Relaxed structures from a DFT study of S substituting for Si at the (111) twin boundary in MnP-type NiSi

They can include metastable forms and reference structures, such as a clean host or a free molecule. Learned potentials proposed many of the starting structures, and made any amorphous part.

A bicrystal and its third vector (Ni120SSi119), relaxed in r2SCAN:
240
Lattice="10.3848 6.2326 -0.0048 -7.9396 6.2326 -0.0001 -0.0066 -0.0088 25.4107" pbc="T T T"
Ni 0.095 1.309 -0.001
Ni -0.794 5.009 0.001
Ni 5.312 5.012 -0.001
Ni -1.732 7.543 -0.001
Ni 4.373 7.544 -0.002
Ni 3.481 11.243 0.001
Si -4.028 7.242 1.13
Si 2.076 7.242 1.132
Si 8.188 7.244 1.134
Ni 2.179 2.549 1.293
Si -0.035 3.24 1.302
Si -2.481 4.262 1.338
Si 3.624 4.261 1.33
Ni 0.345 8.784 1.3
Ni 6.457 8.785 1.294
Si -1.87 9.476 1.297
Si 4.24 9.475 1.299
Si 1.792 10.495 1.333
Ni -4.703 5.039 1.541
Ni 1.403 5.039 1.538
Ni 7.511 5.042 1.539
Si 5.773 6.582 1.649
Si -6.442 6.58 1.651
Si -0.335 6.579 1.654
Ni -2.557 6.245 2.486
Ni 3.55 6.246 2.482
Ni 9.659 6.246 2.486
Ni -1.698 2.526 2.766
Ni -3.531 8.758 2.755
Ni 2.576 8.758 2.757
Si 2.131 2.175 3.496
Si 0.306 8.407 3.503
Si 6.412 8.409 3.497
Ni 0.42 3.696 3.675
Ni -1.405 9.927 3.663
Ni 4.697 9.927 3.665
Si -4.294 5.476 3.804
Si 1.814 5.479 3.8
Si 7.922 5.481 3.803
Si -1.829 4.499 3.896
Si 4.281 4.498 3.882
Si 2.447 10.731 3.888
Ni -6.524 6.242 4
Ni -0.417 6.242 4.005
Ni 5.692 6.243 3.997
Si -2.139 7.768 4.246
Si 3.969 7.767 4.242
Si -0.306 1.534 4.253
Ni -4.396 7.475 4.981
Ni 1.716 7.475 4.99
Ni 7.822 7.482 4.989
Ni -3.548 3.739 5.244
Ni 2.56 3.739 5.233
Ni 0.728 9.976 5.244
Si -1.532 9.671 5.949
Si 4.573 9.671 5.95
Si 0.305 3.443 5.965
Ni -1.403 4.968 6.178
Ni 4.699 4.969 6.164
Ni 2.868 11.201 6.173
Si -6.121 6.734 6.311
Si -0.008 6.729 6.315
Si 6.093 6.736 6.307
Si -3.663 5.728 6.396
Si 2.447 5.723 6.405
Si 8.555 5.738 6.396
Ni -2.267 7.495 6.534
Ni 3.838 7.497 6.528
Ni -0.436 1.272 6.551
Si 3.971 2.796 6.73
Si -2.143 2.803 6.762
Si 2.133 9.027 6.752
Ni 1.713 2.492 7.464
Ni -0.126 8.729 7.459
Ni 5.979 8.73 7.457
Ni -5.393 4.984 7.719
Ni 0.728 4.982 7.746
Ni 6.827 4.987 7.717
Si 4.56 4.684 8.446
Si -1.523 4.697 8.473
Si 2.743 10.924 8.458
Ni -3.256 6.215 8.706
Ni 2.842 6.218 8.727
Ni 8.973 6.231 8.709
Si -0.006 1.766 8.834
Si -1.834 7.955 8.821
Si 4.265 7.963 8.809
Si -5.482 6.986 8.892
Si 0.612 7.001 8.871
Si 6.748 6.997 8.872
Ni 3.867 2.516 9.009
Ni 2.011 8.765 9.045
Ni -2.256 2.545 9.057
Si 2.146 4.025 9.231
Si -3.973 4.061 9.207
Si 0.302 10.293 9.205
Ni 5.958 3.703 9.945
Ni 4.134 9.928 9.949
Ni -0.136 3.715 10.018
Ni -7.214 6.218 10.211
Ni -1.098 6.237 10.235
Ni 5.034 6.205 10.175
Si 2.867 5.888 11.036
Si 8.889 5.866 11.05
Si -3.354 5.877 11.052
Ni 7.136 7.396 11.144
Ni -5.087 7.424 11.162
Ni 1.057 7.38 11.171
Si 0.642 1.937 11.386
Si -1.839 2.927 11.425
Si 4.259 2.992 11.391
Ni -4.031 3.67 11.413
Si -1.212 8.231 11.366
Si 4.92 8.175 11.363
Si 2.473 9.201 11.409
Ni 0.264 9.899 11.41
Ni 2.045 3.721 11.471
Si -5.77 5.21 11.583
Si 6.467 5.209 11.572
S 0.287 5.283 11.665
Ni -1.049 1.183 12.719
Ni -1.99 4.879 12.725
Ni 4.166 4.901 12.72
Ni -2.888 7.443 12.69
Ni 3.232 7.439 12.708
Ni 2.335 11.13 12.712
Si -5.754 5.199 13.847
Si 0.424 5.232 13.843
Si 6.464 5.193 13.837
Si 0.643 1.941 14.036
Si -1.82 2.945 14.013
Si 4.307 2.962 14.009
Ni -4.026 3.658 14.013
Ni 2.092 3.654 14.025
Si -1.19 8.178 14.024
Si 4.918 8.182 14.041
Si 2.477 9.206 14.012
Ni 0.257 9.886 14.007
Ni -5.08 7.405 14.25
Ni 1.047 7.405 14.266
Ni 7.133 7.392 14.254
Si -3.344 5.871 14.362
Si 2.79 5.865 14.358
Si 8.876 5.855 14.365
Ni -7.224 6.196 15.203
Ni -1.109 6.19 15.161
Ni 4.994 6.194 15.193
Ni -0.149 3.69 15.425
Ni 5.968 3.68 15.465
Ni 4.135 9.918 15.472
Si -3.977 4.04 16.216
Si 2.133 4.03 16.224
Si 0.299 10.271 16.21
Ni -2.265 2.516 16.375
Ni 3.844 2.514 16.377
Ni 2.009 8.75 16.377
Si -5.489 6.965 16.513
Si 0.609 6.969 16.518
Si 6.728 6.964 16.513
Si -0.014 1.725 16.587
Si -1.845 7.936 16.583
Si 4.26 7.944 16.594
Ni -3.26 6.204 16.711
Ni 2.842 6.204 16.701
Ni 8.959 6.206 16.707
Si -1.535 4.678 16.943
Si 4.572 4.677 16.954
Si 2.738 10.908 16.957
Ni -5.392 4.965 17.703
Ni 0.715 4.966 17.689
Ni 6.828 4.965 17.699
Ni -0.135 8.707 17.944
Ni 5.975 8.705 17.948
Ni 1.702 2.47 17.954
Si -2.148 2.782 18.661
Si 3.962 2.779 18.663
Si 2.125 9.01 18.663
Ni -0.443 1.249 18.878
Ni -2.275 7.479 18.875
Ni 3.833 7.479 18.879
Si -3.667 5.714 19.023
Si 2.441 5.712 19.015
Si 8.55 5.717 19.021
Si -6.128 6.711 19.101
Si -0.02 6.716 19.097
Si 6.087 6.713 19.098
Ni -1.411 4.949 19.233
Ni 4.695 4.949 19.242
Ni 2.863 11.181 19.243
Si 0.293 3.418 19.457
Si -1.54 9.648 19.459
Si 4.569 9.649 19.458
Ni -3.555 3.723 20.173
Ni 2.552 3.722 20.171
Ni 0.72 9.957 20.17
Ni -4.404 7.46 20.422
Ni 1.705 7.459 20.421
Ni 7.811 7.463 20.42
Si -0.318 1.515 21.163
Si -2.148 7.749 21.163
Si 3.959 7.75 21.166
Ni -6.533 6.223 21.411
Ni -0.426 6.223 21.409
Ni 5.681 6.224 21.41
Si -1.837 4.481 21.525
Si 4.271 4.48 21.525
Si 2.438 10.714 21.526
Si -4.303 5.461 21.614
Si 1.804 5.461 21.611
Si 7.911 5.464 21.611
Ni 0.413 3.676 21.745
Ni -1.416 9.909 21.745
Ni 4.689 9.91 21.744
Si 2.124 2.156 21.91
Si 0.294 8.389 21.909
Si 6.401 8.391 21.909
Ni -1.71 2.509 22.656
Ni -3.541 8.741 22.652
Ni 2.566 8.741 22.653
Ni -2.567 6.228 22.925
Ni 3.541 6.228 22.928
Ni 9.649 6.229 22.928
Si -6.454 6.563 23.76
Si -0.345 6.562 23.758
Si 5.762 6.564 23.759
Ni -4.715 5.023 23.876
Ni 1.393 5.022 23.874
Ni 7.5 5.024 23.875
Ni 2.166 2.534 24.112
Si -0.049 3.224 24.113
Si -2.494 4.245 24.082
Si 3.614 4.243 24.076
Ni 0.335 8.766 24.112
Ni 6.444 8.768 24.111
Si -1.88 9.458 24.112
Si 4.228 9.459 24.11
Si 1.782 10.477 24.078
Si -4.041 7.225 24.277
Si 2.066 7.225 24.278
Si 8.175 7.228 24.278

A bicrystal and its third vector (Ni40SSi39), relaxed in r2SCAN:
80
Lattice="6.1081 0 0 -1.8314 6.2326 -0.0031 -0.0002 -0.0128 25.4149" pbc="T T T"
Ni 0.11 1.308 -0.001
Ni -0.785 5.01 0.002
Si 3.92 1.008 1.132
Ni 2.19 2.549 1.292
Si -0.026 3.239 1.302
Si 3.633 4.262 1.333
Ni 1.411 5.039 1.536
Si 1.505 0.348 1.656
Ni 5.389 0.013 2.487
Ni 4.416 2.526 2.757
Si 2.138 2.181 3.497
Ni 0.423 3.701 3.671
Si 1.817 5.483 3.801
Si 4.279 4.499 3.89
Ni 1.415 0.015 4.006
Si -0.303 1.541 4.249
Ni 3.55 1.248 4.984
Ni 2.554 3.746 5.239
Si 0.296 3.459 5.961
Ni -1.415 4.981 6.178
Si 1.817 0.513 6.312
Si 2.435 5.732 6.41
Ni 5.666 1.277 6.538
Si 3.962 2.807 6.739
Ni 1.701 2.515 7.458
Ni 0.705 4.996 7.754
Si 4.556 4.687 8.458
Ni 4.676 -0.004 8.725
Si 2.451 0.791 8.846
Si -0.003 1.765 8.827
Ni 3.864 2.528 9.031
Si 2.133 4.043 9.235
Ni -0.162 3.716 10.019
Ni 0.76 0.001 10.184
Si 2.842 5.885 11.025
Ni 2.864 1.128 11.156
Si 0.615 1.961 11.358
Si 4.198 2.931 11.404
Ni 2.027 3.721 11.482
S 0.24 5.273 11.686
Ni 5.051 1.193 12.699
Ni 4.112 4.868 12.721
Si 0.442 5.226 13.856
Si 0.657 1.936 14.015
Si 4.311 2.945 14.02
Ni 2.101 3.648 14.033
Ni 2.886 1.162 14.287
Si 2.807 5.863 14.372
Ni -1.085 6.187 15.178
Ni -0.129 3.684 15.433
Si 2.155 4.03 16.232
Ni 3.867 2.508 16.383
Si 2.461 0.734 16.537
Si 0.01 1.715 16.584
Ni 2.867 6.206 16.707
Si 4.59 4.673 16.946
Ni 0.732 4.961 17.699
Ni 1.715 2.471 17.959
Si 3.979 2.776 18.668
Ni 5.685 1.245 18.881
Si 2.461 5.71 19.02
Si 1.831 0.48 19.107
Ni -1.394 4.947 19.239
Si 0.31 3.415 19.467
Ni 2.572 3.719 20.174
Ni 3.559 1.223 20.429
Si -0.294 1.51 21.172
Ni -0.404 6.217 21.411
Si 4.293 4.472 21.528
Si 1.827 5.456 21.619
Ni 0.436 3.671 21.753
Si 2.149 2.152 21.914
Ni 4.423 2.501 22.66
Ni 5.398 -0.012 22.934
Si 1.511 0.322 23.764
Ni 1.417 5.013 23.883
Ni 2.193 2.526 24.116
Si -0.023 3.215 24.121
Si 3.639 4.235 24.082
Si 3.924 0.984 24.284
